Relaxed structures from a DFT study of F on O's site next to Mg on Hf's site in HfZrO4 (Pc)

They can include metastable forms and reference structures, such as a clean host or a free molecule. Learned potentials proposed many of the starting structures, and made any amorphous part.

A periodic cell (FHf23MgO95Zr24, charge -1), relaxed in HSE06:
144
Lattice="-5.2703 -10.0914 5.0721 -5.2277 5.0457 -10.1443 5.2845 -5.0457 -10.1443" pbc="T T T"
Zr -0.099 -1.136 -17.705
O -1.368 -4.87 -16.475
O -1.436 0.114 -16.55
O -0.676 -2.206 -15.931
Hf -2.406 -6.229 -15.208
Hf 0.216 -3.868 -15.2
Hf -2.391 -1.142 -15.218
O -3.807 -0.186 -13.954
O -1.189 0.179 -13.96
O -3.798 -5.225 -13.949
O -1.17 -4.869 -13.945
O -4.532 -7.892 -13.43
O -1.893 -7.228 -13.409
O -4.524 -2.872 -13.408
O 0.725 -2.877 -13.392
O -1.891 -2.184 -13.405
Zr -5.35 -6.191 -12.74
Zr -0.135 -6.237 -12.668
Zr 2.492 -3.857 -12.674
Zr -2.745 -3.848 -12.666
Zr -0.124 -1.139 -12.711
Zr -2.723 1.164 -12.706
Zr -2.799 -8.902 -12.612
O -3.952 -10.339 -11.411
O -1.356 -9.888 -11.394
O -4.047 -5.229 -11.407
O 1.236 -5.226 -11.401
O -1.402 -4.874 -11.4
O 3.872 -4.866 -11.414
O -3.998 -0.187 -11.405
O -1.37 0.194 -11.403
O -3.337 -7.874 -10.891
O -0.68 -7.232 -10.853
O -3.324 -2.858 -10.858
O -5.959 -2.215 -10.879
O -0.698 -2.19 -10.867
O -3.31 2.191 -10.866
F -5.929 -7.294 -10.833
O 1.945 -2.864 -10.844
Hf -2.458 -11.239 -10.142
Hf 0.202 -8.922 -10.135
Hf -2.446 -6.258 -10.141
Hf 2.831 -6.222 -10.138
Hf -5.06 -3.878 -10.131
Hf 0.189 -3.865 -10.142
Hf -2.416 -1.173 -10.144
Hf -5.036 1.188 -10.132
Mg -4.953 -8.956 -10.001
O -1.178 -9.914 -8.874
O -3.811 -5.228 -8.879
O 1.445 -5.236 -8.878
O -6.445 -4.87 -8.885
O -1.179 -4.854 -8.869
O 4.075 -4.856 -8.901
O -3.801 -0.179 -8.873
O -6.423 0.17 -8.88
O -1.174 0.178 -8.875
O -3.788 -10.307 -8.826
O 3.355 -7.235 -8.362
O -1.899 -12.281 -8.324
O 0.719 -7.916 -8.329
O -7.17 -7.209 -8.339
O -1.901 -7.224 -8.336
O -4.541 -2.873 -8.337
O 0.715 -2.863 -8.339
O -7.161 -2.177 -8.335
O -1.915 -2.174 -8.331
O -4.535 2.186 -8.327
O -4.517 -7.903 -8.219
Zr -0.149 -11.269 -7.596
Zr -2.794 -8.909 -7.601
Zr 2.499 -8.894 -7.598
Zr -5.39 -6.253 -7.59
Zr -0.143 -6.222 -7.609
Zr -8.019 -3.853 -7.593
Zr -2.768 -3.869 -7.605
Zr 2.498 -3.882 -7.61
Zr -5.39 -1.18 -7.6
Zr -0.142 -1.184 -7.602
Zr -2.777 1.194 -7.59
O -4.026 -10.285 -6.299
O 1.232 -10.272 -6.328
O -1.397 -9.907 -6.324
O -9.283 -5.231 -6.339
O -4.023 -5.233 -6.324
O 1.202 -5.206 -6.334
O -6.66 -4.854 -6.322
O -1.408 -4.859 -6.328
O -4.029 -0.191 -6.328
O -1.404 0.182 -6.331
O -0.708 -12.272 -5.778
O 1.921 -7.891 -5.8
O -5.958 -7.222 -5.758
O -0.706 -7.223 -5.79
O -3.338 -2.857 -5.793
O -8.593 -2.85 -5.806
O 1.954 -2.848 -5.788
O -5.964 -2.195 -5.793
O -0.703 -2.189 -5.795
O -3.318 2.158 -5.759
O -3.315 -7.919 -5.735
Hf 0.184 -13.966 -5.078
Hf -2.447 -11.265 -5.06
Hf -5.063 -8.91 -5.057
Hf 0.194 -8.898 -5.088
Hf -7.704 -6.213 -5.056
Hf -2.444 -6.221 -5.061
Hf -5.077 -3.879 -5.061
Hf 0.182 -3.87 -5.07
Hf -2.448 -1.175 -5.07
O -3.811 -10.269 -3.778
O -1.183 -9.895 -3.808
O -9.089 -5.202 -3.813
O -3.82 -5.227 -3.797
O -6.447 -4.873 -3.799
O -1.191 -4.864 -3.803
O -3.823 -0.192 -3.799
O -1.195 0.172 -3.807
O -7.184 -7.219 -3.251
O -4.549 -2.874 -3.259
O 0.722 -2.859 -3.28
O -1.92 -2.186 -3.27
O -1.906 -12.254 -3.226
O -4.552 -7.921 -3.232
O -1.925 -7.218 -3.246
Zr -2.782 -8.905 -2.51
Zr -5.418 -6.219 -2.526
Zr -0.147 -6.227 -2.53
Zr -2.78 -3.866 -2.524
Zr -0.161 -1.191 -2.528
O -1.424 -9.999 -1.257
O -4.025 -5.241 -1.253
O -1.399 -4.867 -1.257
O -4.062 -10.268 -1.239
O -3.34 -7.916 -0.699
O -5.982 -7.224 -0.721
O -3.347 -2.86 -0.726
O -0.721 -2.196 -0.737
Hf -2.527 -11.243 0.047
Hf -5.111 -8.894 0.009
Hf -2.451 -6.216 0.007
O -3.847 -10.262 1.273
O -3.827 -5.222 1.272
O -4.567 -7.912 1.814

A periodic cell (FHf23MgO95Zr24, charge -1), relaxed in DD-r2SCAN (20.5% exact exchange):
144
Lattice="-5.2573 -10.0683 5.0593 -5.2122 5.0342 -10.1186 5.2723 -5.0342 -10.1186" pbc="T T T"
Zr -0.094 -1.132 -17.663
O -1.414 0.125 -16.502
O -1.351 -4.855 -16.433
O -0.667 -2.197 -15.88
Hf -2.396 -6.212 -15.171
Hf 0.219 -3.862 -15.163
Hf -2.38 -1.135 -15.181
O -3.79 -5.219 -13.918
O -1.17 -4.85 -13.913
O -3.801 -0.193 -13.922
O -1.189 0.186 -13.928
O -4.525 -7.885 -13.387
O -1.894 -7.2 -13.365
O -4.517 -2.877 -13.363
O -1.89 -2.167 -13.361
O 0.719 -2.881 -13.348
Zr -5.331 -6.179 -12.706
Zr -0.119 -1.135 -12.68
Zr -2.711 1.161 -12.675
Zr -2.787 -8.884 -12.582
Zr -0.131 -6.221 -12.636
Zr -2.732 -3.84 -12.636
Zr 2.49 -3.849 -12.643
O -3.929 -10.322 -11.385
O -1.341 -9.862 -11.366
O -4.024 -5.222 -11.377
O 1.245 -5.219 -11.372
O -1.387 -4.86 -11.371
O 3.874 -4.85 -11.385
O -3.976 -0.189 -11.377
O -1.355 0.198 -11.373
O -3.327 -7.862 -10.851
F -5.909 -7.271 -10.792
O -0.674 -7.212 -10.813
O -3.309 -2.856 -10.818
O 1.947 -2.862 -10.803
O -5.936 -2.206 -10.839
O -0.69 -2.181 -10.827
O -3.296 2.182 -10.826
Hf -2.448 -11.212 -10.116
Hf 0.204 -8.904 -10.11
Hf -2.439 -6.242 -10.116
Hf 2.826 -6.205 -10.114
Hf -5.044 -3.872 -10.107
Hf 0.191 -3.859 -10.117
Hf -2.407 -1.168 -10.119
Hf -5.021 1.182 -10.108
Mg -4.946 -8.938 -9.982
O -1.179 -9.884 -8.855
O -3.806 -5.225 -8.86
O 1.436 -5.231 -8.859
O -6.433 -4.851 -8.865
O -1.181 -4.837 -8.85
O 4.058 -4.837 -8.882
O -3.796 -0.186 -8.854
O -6.411 0.178 -8.86
O -1.177 0.186 -8.856
O -3.784 -10.288 -8.812
O -1.899 -12.241 -8.291
O 0.712 -7.91 -8.297
O -7.156 -7.181 -8.308
O -1.902 -7.196 -8.304
O 3.341 -7.206 -8.33
O -4.535 -2.877 -8.306
O 0.708 -2.868 -8.307
O -7.147 -2.161 -8.304
O -1.915 -2.158 -8.299
O -4.528 2.17 -8.296
O -4.514 -7.898 -8.191
Zr -0.143 -11.241 -7.578
Zr -2.784 -8.891 -7.586
Zr 2.496 -8.875 -7.579
Zr -5.372 -6.238 -7.572
Zr -0.139 -6.207 -7.591
Zr -2.758 -3.862 -7.587
Zr 2.496 -3.873 -7.591
Zr -7.994 -3.846 -7.576
Zr -5.372 -1.176 -7.582
Zr -0.138 -1.179 -7.584
Zr -2.765 1.189 -7.573
O -4.005 -10.265 -6.286
O 1.24 -10.252 -6.312
O -1.382 -9.879 -6.309
O -9.247 -5.223 -6.324
O -4.001 -5.225 -6.308
O 1.212 -5.199 -6.319
O -6.632 -4.839 -6.307
O -1.392 -4.843 -6.312
O -4.008 -0.194 -6.312
O -1.389 0.185 -6.315
O 1.922 -7.876 -5.773
O -0.698 -7.201 -5.762
O -3.324 -2.855 -5.766
O -8.565 -2.847 -5.78
O 1.955 -2.846 -5.76
O -5.942 -2.186 -5.766
O -0.695 -2.179 -5.767
O -0.7 -12.238 -5.75
O -3.301 -7.904 -5.71
O -5.937 -7.2 -5.73
O -3.303 2.148 -5.731
Hf 0.186 -13.936 -5.067
Hf 0.195 -8.879 -5.075
Hf 0.184 -3.864 -5.058
Hf -2.44 -1.17 -5.058
Hf -2.439 -11.236 -5.048
Hf -5.048 -8.892 -5.046
Hf -7.682 -6.196 -5.044
Hf -2.435 -6.205 -5.05
Hf -5.062 -3.872 -5.048
O -3.807 -10.252 -3.774
O -1.186 -9.866 -3.8
O -9.071 -5.197 -3.807
O -3.816 -5.222 -3.791
O -6.437 -4.853 -3.792
O -1.194 -4.845 -3.796
O -3.819 -0.2 -3.793
O -1.198 0.179 -3.801
O 0.713 -2.864 -3.262
O -1.922 -2.17 -3.251
O -1.907 -12.214 -3.206
O -4.546 -7.914 -3.214
O -7.171 -7.191 -3.233
O -1.926 -7.19 -3.229
O -4.543 -2.879 -3.24
Zr -2.771 -8.886 -2.506
Zr -5.401 -6.203 -2.521
Zr -0.143 -6.211 -2.525
Zr -2.77 -3.858 -2.519
Zr -0.157 -1.187 -2.523
O -1.409 -9.971 -1.252
O -4.005 -5.232 -1.251
O -1.386 -4.851 -1.254
O -4.04 -10.248 -1.238
O -3.326 -7.903 -0.685
O -5.96 -7.204 -0.707
O -3.334 -2.857 -0.711
O -0.715 -2.186 -0.723
Hf -2.517 -11.216 0.044
Hf -5.096 -8.877 0.007
Hf -2.444 -6.2 0.006
O -3.843 -10.247 1.265
O -3.823 -5.218 1.265
O -4.562 -7.906 1.82

A periodic cell (FHf23MgO95Zr24, charge -1), relaxed in r2SCAN:
144
Lattice="-5.2808 -10.1022 5.078 -5.2348 5.0511 -10.1561 5.2962 -5.0511 -10.1561" pbc="T T T"
Zr -0.091 -1.135 -17.731
O -1.421 0.126 -16.559
O -1.36 -4.871 -16.491
O -0.67 -2.206 -15.935
Hf -2.404 -6.233 -15.23
Hf 0.222 -3.874 -15.221
Hf -2.39 -1.14 -15.24
O -3.802 -5.239 -13.969
O -1.17 -4.863 -13.964
O -3.813 -0.197 -13.973
O -1.189 0.189 -13.981
O -4.549 -7.915 -13.436
O -1.905 -7.222 -13.416
O -4.539 -2.888 -13.414
O 0.719 -2.893 -13.398
O -1.902 -2.173 -13.411
Zr -5.354 -6.198 -12.756
Zr -0.129 -6.241 -12.686
Zr -2.743 -3.854 -12.684
Zr 2.503 -3.862 -12.692
Zr -0.118 -1.139 -12.729
Zr -2.722 1.164 -12.724
Zr -2.797 -8.913 -12.632
O -3.95 -10.356 -11.423
O -1.35 -9.895 -11.405
O -4.045 -5.24 -11.416
O 1.247 -5.237 -11.411
O -1.396 -4.876 -11.41
O 3.888 -4.866 -11.423
O -3.996 -0.191 -11.415
O -1.364 0.198 -11.413
O -3.34 -7.886 -10.89
O -0.676 -7.24 -10.852
O -3.323 -2.863 -10.856
O -5.963 -2.216 -10.877
O -0.693 -2.192 -10.865
O -3.31 2.193 -10.863
F -5.934 -7.299 -10.831
O 1.955 -2.868 -10.842
Hf -2.457 -11.249 -10.157
Hf 0.207 -8.934 -10.15
Hf -2.448 -6.264 -10.156
Hf 2.84 -6.226 -10.154
Hf 0.194 -3.872 -10.156
Hf -2.416 -1.172 -10.159
Hf -5.065 -3.885 -10.147
Hf -5.041 1.187 -10.148
Mg -4.967 -8.968 -10.023
O -1.18 -9.915 -8.888
O 1.449 -5.251 -8.891
O -3.818 -5.245 -8.892
O -6.456 -4.865 -8.898
O 4.083 -4.851 -8.913
O -1.18 -4.85 -8.882
O -3.808 -0.189 -8.886
O -6.435 0.181 -8.893
O -1.177 0.19 -8.888
O -3.797 -10.325 -8.845
O 3.353 -7.229 -8.362
O -1.911 -12.28 -8.323
O 0.711 -7.938 -8.329
O -7.19 -7.204 -8.341
O -1.913 -7.218 -8.336
O -4.558 -2.889 -8.337
O 0.708 -2.879 -8.338
O -7.182 -2.166 -8.335
O -1.927 -2.163 -8.331
O -4.552 2.176 -8.327
O -4.536 -7.926 -8.221
Zr -0.143 -11.278 -7.609
Zr -2.794 -8.921 -7.615
Zr 2.509 -8.905 -7.611
Zr -5.394 -6.257 -7.602
Zr -0.138 -6.228 -7.622
Zr -8.028 -3.859 -7.607
Zr -2.768 -3.876 -7.618
Zr 2.509 -3.886 -7.622
Zr -5.394 -1.179 -7.613
Zr -0.137 -1.183 -7.615
Zr -2.776 1.193 -7.603
O -4.025 -10.301 -6.306
O 1.243 -10.288 -6.332
O -1.391 -9.912 -6.329
O -9.291 -5.241 -6.344
O -4.022 -5.243 -6.328
O 1.215 -5.217 -6.338
O -6.664 -4.855 -6.327
O -1.401 -4.859 -6.332
O -4.029 -0.195 -6.332
O -1.399 0.186 -6.335
O -0.703 -12.282 -5.77
O 1.93 -7.9 -5.793
O -0.701 -7.229 -5.782
O -8.603 -2.854 -5.799
O -3.338 -2.862 -5.785
O 1.964 -2.853 -5.779
O -5.968 -2.196 -5.786
O -0.698 -2.189 -5.786
O -3.318 2.159 -5.75
O -3.316 -7.928 -5.729
O -5.963 -7.228 -5.75
Hf 0.188 -13.983 -5.088
Hf -2.448 -11.274 -5.069
Hf -5.069 -8.921 -5.067
Hf 0.198 -8.909 -5.097
Hf -7.715 -6.217 -5.065
Hf -2.445 -6.225 -5.071
Hf -5.083 -3.885 -5.07
Hf 0.186 -3.877 -5.079
Hf -2.449 -1.174 -5.079
O -3.819 -10.289 -3.787
O -1.187 -9.895 -3.815
O -9.106 -5.217 -3.821
O -3.828 -5.242 -3.805
O -6.461 -4.866 -3.805
O -1.194 -4.859 -3.81
O -3.831 -0.203 -3.806
O -1.198 0.182 -3.814
O -4.567 -2.89 -3.253
O 0.713 -2.876 -3.273
O -1.934 -2.175 -3.264
O -1.919 -12.254 -3.22
O -4.569 -7.942 -3.227
O -7.207 -7.212 -3.245
O -1.938 -7.212 -3.241
Zr -2.782 -8.916 -2.517
Zr -5.424 -6.224 -2.533
Zr -0.143 -6.232 -2.537
Zr -2.781 -3.871 -2.531
Zr -0.157 -1.191 -2.535
O -1.419 -10.005 -1.255
O -4.026 -5.251 -1.252
O -1.395 -4.867 -1.255
O -4.062 -10.283 -1.239
O -3.341 -7.926 -0.685
O -5.987 -7.231 -0.708
O -3.349 -2.864 -0.712
O -0.718 -2.196 -0.724
Hf -2.528 -11.253 0.042
Hf -5.118 -8.906 0.005
Hf -2.453 -6.22 0.004
O -3.856 -10.284 1.271
O -3.836 -5.238 1.27
O -4.586 -7.934 1.826
